Relaxed surfaces of Al4RhF15 (R-3)

Miller indices refer to the conventional cell with roughly a = 4.8 Å, c = 64.0 Å. A slab's termination, or an adsorbate's site, needn't be the most stable one. Unless it was free, the lattice is the bulk crystal's, which may come from another functional.

A (11-20) slab (40 Al, 150 F and 10 Rh atoms), relaxed in r2SCAN:
200
Lattice="8.4078 0 0 2.8026 21.2751 0 0 0 26.0324" pbc="T T F"
F 4.828 4.357 6.793
F 2.039 8.811 6.799
F 3.581 14.573 6.838
F 10.409 21.214 6.77
F 6.427 10.271 6.869
F 7.552 13.181 6.906
F 4.718 17.446 6.945
F 0.883 5.905 6.965
F 4.15 1.051 7.252
F 9.821 18.05 7.313
F 1.407 0.97 7.515
F 7.085 17.82 7.619
F 6.944 5.487 7.796
F 4.193 9.617 7.861
F 9.817 13.782 7.866
Rh 2.915 2.1 8.187
Al 5.626 4.34 8.235
Al 2.768 8.57 8.25
Rh 8.531 19.058 8.217
Al 2.867 21.213 8.177
Al 8.448 6.398 8.29
Al 5.644 10.624 8.269
Al 8.364 12.798 8.283
Al 2.824 14.854 8.268
Al 5.594 16.965 8.252
F 1.389 7.501 8.841
F 4.369 3.213 8.948
F 6.861 3.243 8.884
F 7.006 11.7 8.856
F 4.205 15.921 8.862
F 4.078 20.146 8.908
F 3.878 7.428 9.045
F 9.977 20.198 8.974
F 1.577 3.362 9.115
F 7.347 7.581 9.062
F 9.463 11.625 9.071
F 4.539 11.773 9.07
F 6.677 15.791 9.078
F 10.076 15.919 9.111
F 7.097 20.218 9.146
F 8.309 1.074 9.531
F 5.257 5.414 9.588
F 2.454 9.633 9.619
F 5.924 9.558 9.644
F 3.151 13.773 9.629
F 8.641 5.365 9.703
F 8.1 13.831 9.685
F 5.534 18.004 9.68
F 2.934 1.05 9.803
F 8.59 17.991 9.813
F 5.542 1.011 9.912
F 2.756 17.936 10.005
F 2.769 5.436 10.129
F 8.397 9.604 10.2
F 5.619 13.776 10.208
Rh 7.014 2.158 10.55
Al 1.416 4.335 10.589
Al 4.174 6.453 10.569
Al 7.022 8.524 10.593
Al 9.784 10.666 10.592
Al 4.222 12.73 10.597
Al 6.984 14.862 10.621
Al 9.824 16.91 10.603
Rh 4.212 19.114 10.609
Al 7.023 21.251 10.568
F 5.608 7.471 10.979
F 2.798 11.698 10.993
F 8.393 15.903 11.065
F 8.488 3.29 11.213
F 5.674 20.268 11.268
F 2.644 3.335 11.433
F 8.25 20.251 11.43
F 5.752 3.345 11.506
F 8.099 7.46 11.543
F 3.123 7.552 11.523
F 5.281 11.637 11.547
F 2.504 15.826 11.546
F 2.885 20.251 11.538
F 8.723 11.739 11.555
F 5.868 15.894 11.572
F 4.123 1.04 12.041
F 4.497 5.433 12.037
F 1.727 9.631 12.043
F 1.122 5.387 12.055
F 6.676 9.546 12.053
F 3.882 13.749 12.061
F 7.322 13.826 12.079
F 9.687 17.938 12.083
F 7.186 1.053 12.184
F 4.39 17.977 12.214
F 1.326 1.025 12.355
F 6.93 17.949 12.416
F 7.004 5.416 12.536
F 4.203 9.593 12.604
F 9.809 13.776 12.608
Al 0 0 13.016
Rh 2.809 2.165 13.002
Al 5.611 4.365 12.988
Al 8.413 6.44 13.005
Al 2.803 8.538 13.004
Al 5.605 10.638 13.016
Al 8.407 12.737 13.028
Al 2.798 14.835 13.027
Al 5.599 16.911 13.044
Rh 8.402 19.111 13.03
F 1.401 7.499 13.424
F 7.008 11.682 13.428
F 4.207 15.86 13.497
F 4.281 3.326 13.616
F 9.884 20.25 13.677
F 6.82 3.298 13.818
F 4.025 20.222 13.848
F 1.523 3.337 13.949
F 3.888 7.449 13.953
F 7.329 7.526 13.972
F 9.483 11.644 13.989
F 4.535 11.73 13.98
F 6.713 15.842 13.996
F 10.089 15.889 13.978
F 7.088 20.235 13.991
F 8.325 1.024 14.494
F 5.342 5.381 14.461
F 8.706 5.449 14.487
F 2.487 9.536 14.478
F 5.93 9.638 14.485
F 8.087 13.724 14.51
F 3.111 13.815 14.49
F 5.458 17.931 14.527
F 2.961 1.024 14.603
F 8.567 17.941 14.6
F 5.537 1.007 14.764
F 2.722 17.985 14.82
F 2.817 5.372 14.967
F 8.413 9.577 15.04
F 5.602 13.805 15.053
Rh 6.998 2.161 15.424
Al 1.387 4.365 15.43
Al 4.227 6.413 15.412
Al 6.989 8.545 15.436
Al 1.427 10.609 15.44
Al 4.189 12.751 15.44
Al 9.795 16.941 15.444
Al 4.187 0.024 15.464
Al 7.036 14.822 15.463
Rh 4.197 19.118 15.482
F 5.592 7.499 15.824
F 2.813 11.672 15.832
F 8.441 15.839 15.903
F 8.454 3.339 16.027
F 5.669 20.264 16.121
F 2.621 3.285 16.22
F 8.276 20.225 16.229
F 3.111 7.444 16.348
F 2.569 15.91 16.33
F 5.677 3.271 16.352
F 8.059 7.502 16.403
F 8.756 11.642 16.414
F 5.287 11.717 16.388
F 5.953 15.862 16.444
F 2.901 20.201 16.502
F 4.113 1.057 16.886
F 1.134 5.356 16.921
F 9.634 17.914 16.917
F 4.534 5.484 16.954
F 6.672 9.502 16.962
F 1.747 9.65 16.962
F 3.864 13.694 16.971
F 7.332 13.847 16.987
F 1.234 1.077 17.059
F 7.132 1.129 17.124
F 4.35 18.032 17.149
F 6.841 18.062 17.085
F 7.005 5.354 17.17
F 4.205 9.575 17.177
F 9.821 13.774 17.191
Al 2.847 8.477 17.749
Al 2.762 14.878 17.742
Rh 2.679 2.217 17.815
Al 5.617 4.311 17.78
Al 8.386 6.421 17.764
Al 5.566 10.652 17.763
Al 8.443 12.705 17.783
Al 5.584 16.935 17.797
Rh 8.296 19.175 17.846
Al 8.343 0.063 17.855
F 1.393 7.493 18.166
F 7.017 11.658 18.171
F 4.266 15.788 18.237
F 4.126 3.456 18.414
F 9.803 20.306 18.517
F 1.39 3.225 18.719
F 7.061 20.224 18.78
F 6.492 3.829 19.087
F 3.658 8.094 19.126
F 10.327 15.37 19.067
F 7.63 6.702 19.195
F 4.784 11.005 19.164
F 9.172 12.464 19.233
F 6.382 16.918 19.24
F 0.801 0.061 19.262

A (10-11) slab (24 Al, 90 F and 6 Rh atoms), relaxed in r2SCAN with the first 46 atoms held:
120
Lattice="4.8543 0 0 -2.4271 21.3212 0 0 0 26.7684" pbc="T T F"
F 3.051 3.341 11.108
F 3.417 7.516 11.209
Al 0 0 11.393
F 1.474 1.044 11.42
F 0.954 20.278 11.365
F -0.99 13.805 11.576
F -0.623 17.981 11.677
Al 2.427 14.867 11.818
F 0.987 7.568 11.986
F 0.444 11.747 12.023
F 0.969 15.914 12.037
Al 2.427 8.626 12.229
F -0.48 5.519 12.439
F 4.034 1.118 12.55
F -0.992 9.687 12.476
Rh 2.427 2.272 12.647
F 0.846 3.45 12.763
F -1.774 20.371 12.782
F -1.449 15.969 12.867
Al 0 17.023 13.08
F 1.469 18.077 13.139
F 1.436 9.738 13.243
F 1.978 13.917 13.283
Al 0 10.799 13.49
F 2.877 7.68 13.697
F 3.419 11.86 13.737
F 3.385 3.521 13.841
Al 0 4.575 13.9
F 1.449 5.629 14.113
F 1.774 1.227 14.198
F -0.846 18.148 14.217
Rh 2.427 19.325 14.333
F 0.82 20.48 14.43
F 0.992 11.91 14.504
F 0.48 16.079 14.541
Al 2.427 12.971 14.751
F 3.886 5.684 14.943
F -0.444 9.851 14.957
F -0.987 14.03 14.994
Al 2.427 6.731 15.162
F 0.623 3.617 15.303
F 0.99 7.793 15.404
Al 2.427 0.276 15.587
F 3.901 1.32 15.615
F -1.474 20.554 15.56
F 1.437 14.081 15.771
F -0.563 20.723 6.06
F 0.496 14.173 6.466
F -0.463 7.818 6.862
F 4.015 0.876 7.125
Al 0.211 21.211 7.4
F 1.774 17.719 7.571
F -1.563 15.623 7.795
F 2.949 11.497 7.917
Al -0.126 14.709 7.86
Al 0.103 8.44 8.246
F 1.498 9.41 8.194
F 1.707 5.049 8.321
F 1.69 0.933 8.368
Rh 0.048 2.105 8.515
F 0.674 20.031 8.538
F 3.296 3.204 8.575
F 0.941 15.672 8.789
Al 2.372 16.849 8.87
F -0.921 17.763 8.982
F -0.999 9.419 9.101
F -0.49 13.557 9.072
Al 2.451 10.625 9.259
F 0.492 7.33 9.488
F 0.936 11.553 9.555
Al 2.374 4.346 9.707
F 0.938 3.176 9.861
F 3.851 5.381 9.922
F 4.182 0.885 9.952
F 1.6 17.876 10.15
Rh 0.014 19.026 10.16
F -1.593 20.205 10.209
F 2.899 15.793 10.312
F 3.387 11.627 10.427
Al -0.016 12.659 10.587
F 1.98 9.56 10.714
F 1.463 5.41 10.849
F 1.419 13.75 10.788
Al -0.004 6.418 10.997
F 1.813 18.235 15.85
Al 0 15.181 15.997
F -1.448 16.221 16.148
F 3.43 7.857 16.182
F 2.875 12.039 16.257
Al 0.015 8.933 16.403
F 1.463 9.976 16.549
F 1.956 5.784 16.651
F 1.604 1.361 16.759
Rh -0.008 2.524 16.862
F 3.272 3.684 16.863
F 0.695 20.636 17.003
F 1.01 16.207 17.062
F -0.913 18.463 17.137
Al 2.459 17.267 17.308
F -0.942 10.051 17.421
F -0.501 14.266 17.493
Al 2.398 10.973 17.72
F 0.483 8.046 17.912
F 0.998 12.19 17.864
F 0.94 3.797 18.017
Al 2.487 4.728 18.12
F 3.912 5.936 18.128
F 4.229 1.532 18.298
F 1.553 18.437 18.326
Rh -0.087 19.598 18.423
Al -0.103 13.154 18.736
F -1.694 16.559 18.666
F 3.354 12.191 18.781
F -1.592 20.628 18.801
Al 0.106 6.864 19.104
F 1.889 10.117 19.064
F 1.556 5.98 19.162
F 3.123 3.966 19.456
F 0.473 13.782 20.113
F -0.532 7.416 20.484

A (0 1 -1 20) slab (40 Al, 150 F and 10 Rh atoms), relaxed in r2SCAN:
200
Lattice="4.8543 0 0 0 35.1866 0 0 0 26.7325" pbc="T T F"
F 4.082 2.672 6.838
F 4.155 30.948 6.829
F 0.746 34.465 6.802
F 4.122 23.917 6.924
F 0.75 27.431 6.86
F 0.788 20.404 7.002
F 3.836 9.546 7.162
F 3.922 16.779 7.194
F 1.548 6.037 7.303
F 1.553 13.163 7.345
Al 4.838 2.945 8.274
F 4.291 4.678 8.292
Rh 0.072 6.549 8.333
F 4.318 11.737 8.26
Al 0.069 27.644 8.338
Al 4.845 31.149 8.305
Al 0.078 34.654 8.289
F 0.536 1.22 8.392
F 0.783 8.407 8.427
Al 4.802 10.008 8.428
Rh 0.074 13.621 8.396
Al 4.821 24.137 8.392
F 0.476 29.403 8.412
F 4.439 32.909 8.387
F 0.72 15.487 8.537
Al 4.801 17.128 8.549
F 4.402 18.88 8.536
Al 0.057 20.629 8.456
F 0.448 22.387 8.518
F 4.433 25.898 8.46
F 1.529 3.471 9.005
F 1.524 31.532 9.15
F 3.383 35.051 9.1
F 1.465 10.623 9.192
F 1.5 24.517 9.238
F 3.399 28.029 9.193
F 3.379 21.009 9.306
F 3.23 7.128 9.357
F 1.465 17.592 9.411
F 3.257 14.175 9.465
F 3.864 30.876 9.747
F 1.052 34.344 9.736
F 3.994 2.627 9.804
F 3.842 23.879 9.837
F 1.055 27.383 9.777
F 1.027 20.369 9.906
F 0.89 6.185 10.039
F 3.985 9.727 9.965
F 3.837 16.852 9.997
F 0.894 13.309 10.11
F 1.844 1.303 10.743
F 2.002 29.555 10.748
Al 2.439 31.312 10.721
F 2.953 33.049 10.707
Al 2.49 34.8 10.683
Rh 2.405 3.198 10.788
F 3.036 5.07 10.847
F 1.988 22.553 10.85
Al 2.415 24.314 10.806
F 2.896 26.052 10.791
Al 2.477 27.814 10.757
Al 2.412 6.768 10.875
Rh 2.37 10.299 10.941
F 2.9 19.062 10.93
Al 2.456 20.812 10.876
F 1.716 8.435 10.97
F 3.008 12.164 10.972
Al 2.413 13.873 10.984
F 1.887 15.601 11.023
Al 2.394 17.328 10.955
F 3.97 0.147 11.537
F 3.932 28.198 11.728
F 0.965 31.712 11.662
F 0.782 3.763 11.781
F 3.881 7.313 11.775
F 3.91 21.208 11.841
F 0.955 24.698 11.767
F 0.944 17.75 11.927
F 0.775 10.865 11.955
F 3.852 14.28 11.994
F 3.411 31.05 12.233
F 3.394 24.098 12.315
F 1.492 27.58 12.255
F 1.649 34.479 12.259
F 1.47 20.604 12.387
F 3.349 2.867 12.499
F 1.578 6.403 12.455
F 1.43 13.605 12.498
F 3.376 17.12 12.466
F 3.321 10.021 12.655
Al 0.035 27.979 13.25
F 0.514 29.72 13.197
Al 0.033 31.457 13.196
F 4.283 33.155 13.216
F 0.659 1.726 13.3
F 0.448 22.74 13.32
Al 0.007 24.489 13.293
F 4.424 26.233 13.262
Rh 0.038 35.034 13.266
Al 0 3.405 13.366
F 4.195 5.083 13.432
Al 4.847 17.507 13.44
F 4.406 19.256 13.412
Al 0 20.998 13.366
Rh 4.817 6.962 13.467
F 0.571 8.841 13.516
Al 4.821 10.539 13.536
F 4.34 12.276 13.535
Al 4.819 14.017 13.483
F 0.431 15.763 13.47
F 1.534 31.975 14.077
F 1.505 3.943 14.233
F 3.425 28.391 14.235
F 3.276 0.406 14.277
F 3.385 21.391 14.345
F 1.478 24.876 14.267
F 1.46 17.898 14.418
F 3.206 7.517 14.473
F 1.443 10.946 14.499
F 3.363 14.416 14.477
F 1.003 27.716 14.739
F 3.91 24.246 14.805
F 4.08 31.131 14.778
F 0.945 20.788 14.891
F 4.073 3.047 14.952
F 0.923 13.798 15.004
F 3.899 17.298 14.965
F 0.973 34.683 14.958
F 3.889 10.284 15.07
F 0.884 6.663 15.196
F 2.967 26.395 15.709
Al 2.441 28.123 15.749
F 1.955 22.934 15.803
Al 2.46 24.668 15.777
F 1.846 29.832 15.76
Rh 2.485 31.697 15.791
F 3.138 33.561 15.762
Al 2.442 0.041 15.858
F 1.819 1.739 15.886
Rh 2.449 3.611 15.944
F 1.959 15.944 15.941
Al 2.439 17.682 15.926
F 2.867 19.443 15.883
Al 2.399 21.184 15.856
F 3.01 5.506 15.99
Al 2.364 7.196 16.05
F 1.902 8.947 16.026
Al 2.416 10.684 16.012
F 2.852 12.441 15.985
Al 2.377 14.182 15.975
F 3.96 28.687 16.623
F 3.964 0.624 16.694
F 1.018 25.144 16.735
F 3.827 21.627 16.827
F 0.87 32.269 16.767
F 0.86 4.183 16.928
F 1.012 18.116 16.895
F 3.802 7.652 16.996
F 0.99 11.12 16.986
F 3.799 14.613 16.956
F 3.389 24.404 17.321
F 1.597 27.821 17.267
F 1.475 20.987 17.426
F 1.624 34.868 17.375
F 1.456 13.967 17.539
F 3.355 17.479 17.495
F 3.389 31.372 17.541
F 1.472 6.945 17.632
F 3.33 10.464 17.582
F 3.326 3.339 17.727
F 4.406 19.609 18.215
F 0.452 23.116 18.196
Al 0.054 24.868 18.184
F 4.135 26.509 18.195
F 4.319 5.589 18.341
F 0.415 9.087 18.345
F 4.378 12.593 18.32
F 0.421 16.098 18.273
Al 0.033 17.859 18.34
Al 4.798 21.367 18.276
Rh 4.78 28.375 18.337
Al 0.052 31.988 18.304
F 4.071 33.589 18.305
Rh 4.782 0.26 18.399
F 0.563 2.131 18.441
Al 4.776 7.342 18.443
Al 0.009 10.846 18.428
Al 4.785 14.352 18.395
Al 0.016 3.865 18.459
F 0.537 30.259 18.473
F 3.306 0.772 19.429
F 3.301 28.833 19.387
F 0.932 25.217 19.539
F 1.019 32.45 19.57
F 4.066 21.592 19.731
F 0.733 18.079 19.809
F 0.772 4.137 19.895
F 4.109 7.531 19.931
F 0.699 11.048 19.904
F 4.105 14.565 19.873

A (10-14) slab (24 Al, 90 F and 6 Rh atoms), relaxed in r2SCAN:
120
Lattice="4.8543 0 0 0 22.0011 0 0 0 25.9343" pbc="T T F"
F 0.281 5.613 6.055
F 4.541 16.876 6.326
F 3.298 7.473 7.136
F 1.888 18.32 7.167
F 0.563 11.457 7.251
Al 4.677 6.454 7.355
F 3.738 21.337 7.424
Al 0.47 17.431 7.634
F 0.996 7.678 7.741
F 2.8 3.332 7.927
F 3.757 9.728 8.018
F 1.054 20.724 8.125
Al 2.436 8.686 8.25
F 2 14.221 8.254
Rh 2.744 19.791 8.349
F 4.392 18.665 8.431
F 1.293 1.1 8.523
F 4.345 5.695 8.833
Al 0.019 11.158 8.799
F 1.369 9.818 8.925
F 3.408 12.121 8.912
Al 4.82 21.947 8.902
F 0.585 16.38 8.97
F 3.938 1.364 9.458
Rh 2.317 2.501 9.552
F 0.742 3.694 9.563
F 2.884 7.812 9.658
F 1.009 12.295 9.736
Al 2.436 13.44 9.675
F 1.925 18.606 9.699
F 3.421 20.981 9.673
F 3.975 14.432 9.871
F 4.377 10.337 10.422
F 3.303 3.923 10.548
Al 4.779 4.917 10.526
F 1.354 6.046 10.491
F 0.734 21.456 10.481
Al 0.076 15.678 10.644
F 3.488 16.79 10.578
F 1.524 14.685 10.698
F 3.983 19.101 11.244
F 3.805 6.207 11.312
F 0.971 8.411 11.259
F 1.815 1.683 11.395
Al 2.364 7.297 11.355
F 2.873 12.719 11.353
F 1.039 17.048 11.394
Al 2.508 18.068 11.365
F 3.387 8.598 12.013
F 0.558 4.304 12.073
Al 4.829 9.735 12.054
F 3.301 21.743 12.103
F 1.413 10.791 12.15
F 1.667 19.442 12.178
Rh 0.059 20.612 12.153
F 4.439 15.153 12.292
F 3.891 2.118 12.772
F 1.871 6.683 12.941
F 3.847 10.965 12.883
Al 2.427 1.071 12.967
Al 2.427 12.072 12.967
F 2.983 17.46 12.993
F 1.008 13.178 13.051
F 0.963 0.024 13.162
F 0.415 8.991 13.642
F 1.553 2.401 13.831
Rh 4.795 3.531 13.782
F 3.187 4.701 13.757
F 3.441 13.353 13.784
Al 0.025 14.409 13.88
F 1.467 15.545 13.921
F 4.297 19.839 13.861
F 3.039 0.459 14.54
F 3.815 7.095 14.54
Al 2.346 6.075 14.569
F 1.981 11.425 14.581
Al 2.49 16.846 14.579
F 1.05 17.936 14.622
F 0.872 5.043 14.69
F 3.883 15.732 14.675
F 3.33 9.458 15.236
Al 4.779 8.465 15.291
F 1.366 7.353 15.356
F 3.5 18.097 15.443
Al 0.076 19.226 15.408
F 1.551 20.22 15.386
F 4.121 2.688 15.454
F 0.477 13.807 15.512
F 0.879 9.712 16.063
F 2.929 5.537 16.235
F 3.845 11.848 16.198
F 1.434 3.163 16.262
Al 2.418 10.703 16.26
F 1.97 16.331 16.276
F 4.112 20.45 16.371
Rh 2.537 21.642 16.382
F 0.916 0.778 16.476
Al 0.034 2.196 17.032
F 4.269 7.763 16.964
F 1.446 12.023 17.022
F 3.485 14.326 17.009
Al 4.835 12.986 17.135
F 0.509 18.449 17.101
F 3.561 1.042 17.411
F 0.462 5.478 17.503
Rh 2.111 4.352 17.585
F 2.855 9.922 17.68
Al 2.419 15.457 17.684
F 3.801 3.419 17.809
F 1.097 14.415 17.917
F 2.055 20.812 18.008
F 3.858 16.465 18.193
Al 4.385 6.712 18.301
F 1.116 2.806 18.51
Al 0.177 17.689 18.579
F 4.291 12.687 18.683
F 2.967 5.823 18.768
F 1.556 16.67 18.798
F 0.313 7.267 19.608
F 4.573 18.53 19.879

A (11-20) slab (24 Al, 90 F and 6 Rh atoms), relaxed in r2SCAN:
120
Lattice="8.4078 0 0 2.8026 21.2751 0 0 0 21.1781" pbc="T T F"
F 4.885 4.338 6.728
F 2.079 8.814 6.811
F 10.395 21.174 6.773
F 0.847 5.985 6.889
F 6.39 10.349 6.879
F 3.547 14.637 6.895
F 7.565 13.203 6.961
F 4.666 17.505 7.026
F 4.14 0.969 7.202
F 9.79 18.087 7.303
F 1.408 0.902 7.479
F 7.048 17.849 7.645
F 6.965 5.454 7.8
F 4.203 9.625 7.93
F 9.811 13.813 7.957
Rh 2.917 2.042 8.124
Al 5.654 4.283 8.184
Rh 8.506 19.083 8.226
Al 2.87 21.171 8.172
Al 8.451 6.407 8.26
Al 2.794 8.535 8.261
Al 5.634 10.67 8.3
Al 8.371 12.803 8.335
Al 2.8 14.921 8.33
Al 5.573 17.006 8.307
F 6.875 3.149 8.796
F 1.409 7.475 8.838
F 4.381 3.158 8.862
F 7.008 11.716 8.905
F 4.195 15.96 8.93
F 4.074 20.113 8.938
F 1.591 3.332 9.044
F 3.902 7.341 8.975
F 7.353 7.612 9.001
F 4.535 11.858 9.047
F 9.969 20.196 8.988
F 9.47 11.585 9.054
F 6.668 15.811 9.105
F 10.055 16.001 9.132
F 7.07 20.208 9.186
F 8.342 1.042 9.521
F 5.289 5.314 9.579
F 8.685 5.361 9.66
F 2.463 9.563 9.663
F 5.937 9.608 9.684
F 3.133 13.852 9.711
F 5.514 18.028 9.75
F 2.924 1.038 9.76
F 8.083 13.811 9.762
F 8.551 18.029 9.826
F 5.557 0.957 9.872
F 2.812 5.346 10.106
F 2.735 18.003 10.052
F 8.406 9.584 10.234
F 5.599 13.836 10.292
Rh 7.012 2.121 10.501
Al 1.421 4.28 10.533
Al 4.214 6.376 10.523
Al 4.204 0 10.589
Al 7.011 8.509 10.568
Al 1.401 10.638 10.589
Al 4.199 12.767 10.61
Al 9.79 16.995 10.645
Al 6.997 14.899 10.655
Rh 4.199 19.154 10.677
F 5.611 7.439 10.886
F 2.805 11.691 10.944
F 8.475 3.272 11.126
F 8.398 15.929 11.072
F 5.653 20.318 11.306
F 2.659 3.246 11.352
F 5.697 3.247 11.428
F 3.128 7.465 11.416
F 8.286 20.237 11.418
F 8.077 7.423 11.467
F 5.274 11.667 11.494
F 8.747 11.712 11.515
F 2.526 15.914 11.518
F 5.922 15.961 11.599
F 2.869 20.233 11.657
F 4.14 1.068 11.992
F 1.156 5.274 12.046
F 4.542 5.464 12.073
F 6.675 9.417 12.131
F 1.74 9.69 12.124
F 9.619 17.943 12.134
F 1.242 1.079 12.191
F 7.137 1.162 12.24
F 7.015 5.315 12.248
F 3.857 13.663 12.177
F 7.309 13.934 12.203
F 4.203 9.559 12.273
F 9.802 13.8 12.34
F 6.829 18.117 12.317
F 4.335 18.126 12.382
Al 8.41 6.355 12.848
Al 2.84 8.472 12.843
Al 5.638 4.269 12.871
Al 5.577 10.606 12.879
Al 8.416 12.74 12.918
Al 2.759 14.869 12.918
Al 8.341 0.104 13.006
Rh 2.704 2.192 12.952
Al 5.556 16.993 12.994
Rh 8.293 19.234 13.054
F 1.4 7.462 13.221
F 7.008 11.651 13.248
F 4.246 15.821 13.378
F 4.162 3.426 13.533
F 9.802 20.373 13.7
F 1.421 3.189 13.875
F 7.07 20.306 13.976
F 6.545 3.77 14.152
F 3.646 8.072 14.218
F 7.664 6.639 14.283
F 4.82 10.926 14.299
F 10.364 15.29 14.289
F 0.815 0.101 14.405
F 9.131 12.461 14.367
F 6.326 16.937 14.45

A (11-20) slab with CO added as an adsorbate (24 Al, 1 C, 90 F, 1 O and 6 Rh atoms), relaxed in r2SCAN with the first 65 atoms held:
122
Lattice="8.4078 0 0 2.8026 21.2751 0 0 0 21.1781" pbc="T T F"
F 4.885 4.338 5.478
F 10.395 21.174 5.523
F 0.847 5.985 5.639
F 2.079 8.814 5.561
F 6.39 10.349 5.629
F 3.547 14.637 5.645
F 7.565 13.203 5.711
F 4.666 17.505 5.776
F 4.14 0.969 5.952
F 9.79 18.087 6.053
F 1.408 0.902 6.229
F 7.048 17.849 6.395
F 6.965 5.454 6.55
F 4.203 9.625 6.68
F 9.811 13.813 6.707
Rh 2.917 2.042 6.874
Al 5.654 4.283 6.934
Al 2.87 21.171 6.922
Al 8.451 6.407 7.01
Al 2.794 8.535 7.011
Al 5.634 10.67 7.05
Rh 8.506 19.083 6.976
Al 8.371 12.803 7.085
Al 2.8 14.921 7.08
Al 5.573 17.006 7.057
F 6.875 3.149 7.546
F 4.381 3.158 7.612
F 1.409 7.475 7.588
F 3.902 7.341 7.725
F 7.008 11.716 7.655
F 4.195 15.96 7.68
F 4.074 20.113 7.688
F 9.969 20.196 7.738
F 1.591 3.332 7.794
F 7.353 7.612 7.751
F 9.47 11.585 7.804
F 4.535 11.858 7.797
F 6.668 15.811 7.855
F 10.055 16.001 7.882
F 7.07 20.208 7.936
F 8.342 1.042 8.271
F 5.289 5.314 8.329
F 8.685 5.361 8.41
F 2.463 9.563 8.413
F 5.937 9.608 8.434
F 2.924 1.038 8.51
F 8.083 13.811 8.512
F 3.133 13.852 8.461
F 5.514 18.028 8.5
F 5.557 0.957 8.622
F 8.551 18.029 8.576
F 2.735 18.003 8.802
F 2.812 5.346 8.856
F 8.406 9.584 8.984
F 5.599 13.836 9.042
Al 4.204 0 9.339
Rh 7.012 2.121 9.251
Al 1.421 4.28 9.283
Al 4.214 6.376 9.273
Al 7.011 8.509 9.318
Al 1.401 10.638 9.339
Al 4.199 12.767 9.36
Al 6.997 14.899 9.405
Al 9.79 16.995 9.395
Rh 4.199 19.154 9.427
F 5.611 7.444 9.634
F 2.804 11.694 9.695
F 8.395 15.932 9.826
F 8.45 3.284 9.88
F 2.581 3.253 10.128
F 5.653 20.318 10.057
F 5.693 3.252 10.166
F 8.08 7.443 10.231
F 3.129 7.468 10.169
F 5.277 11.673 10.244
F 8.281 20.228 10.164
F 8.745 11.712 10.267
F 2.526 15.915 10.269
F 5.9 15.94 10.347
F 2.878 20.24 10.422
F 4.147 1.062 10.758
F 1.146 5.303 10.787
F 4.555 5.478 10.821
F 6.674 9.424 10.881
F 1.743 9.696 10.875
F 3.857 13.667 10.928
F 9.622 17.942 10.885
F 7.151 1.158 10.994
F 7.013 5.346 10.997
F 4.204 9.566 11.019
F 7.31 13.936 10.954
F 6.816 18.082 11.011
F 1.279 1.045 11.106
F 9.802 13.797 11.09
F 4.327 18.124 11.134
Al 5.665 4.283 11.599
Al 8.421 6.369 11.604
Al 2.844 8.478 11.592
Al 5.574 10.61 11.627
Al 8.414 12.739 11.668
Al 2.754 14.867 11.668
Al 5.545 16.984 11.731
Al 8.306 0.078 11.793
Rh 2.761 2.168 11.829
Rh 8.26 19.194 11.777
F 1.402 7.482 11.987
F 7.008 11.652 12.004
F 4.242 15.819 12.142
F 4.182 3.489 12.288
F 9.737 20.346 12.437
F 1.471 3.277 12.638
F 7.004 20.245 12.688
F 6.591 3.712 12.84
F 3.656 8.088 12.968
F 4.809 10.947 13.04
F 10.35 15.305 13.029
F 7.684 6.616 13.052
F 9.126 12.476 13.123
F 6.338 16.968 13.178
F 0.658 0.01 13.263
C 2.986 1.281 13.432
O 3.147 0.874 14.47
